Relaxed surfaces of BaZrF6 (Fm-3m)

Miller indices refer to the conventional cell with roughly a = 9.1 Å. A slab's termination, or an adsorbate's site, needn't be the most stable one. Unless it was free, the lattice is the bulk crystal's, which may come from another functional.

A (100) slab (3 Ba, 18 F and 3 Zr atoms), relaxed in r2SCAN:
24
Lattice="6.526 0 0 0 6.526 0 0 0 29.0625" pbc="T T F"
F 0 0 7.951
Zr 0 0 9.886
F 1.441 1.441 9.944
F 5.085 1.441 9.944
F 1.441 5.085 9.944
F 5.085 5.085 9.944
Ba 3.263 3.263 9.999
F 0 0 11.939
F 3.263 3.263 12.51
Ba 0 0 14.531
F 1.841 1.841 14.531
F 4.685 1.841 14.531
Zr 3.263 3.263 14.531
F 1.841 4.685 14.531
F 4.685 4.685 14.531
F 3.263 3.263 16.553
F 0 0 17.124
F 1.441 1.441 19.119
F 5.085 1.441 19.119
Ba 3.263 3.263 19.064
F 1.441 5.085 19.119
F 5.085 5.085 19.119
Zr 0 0 19.177
F 0 0 21.112
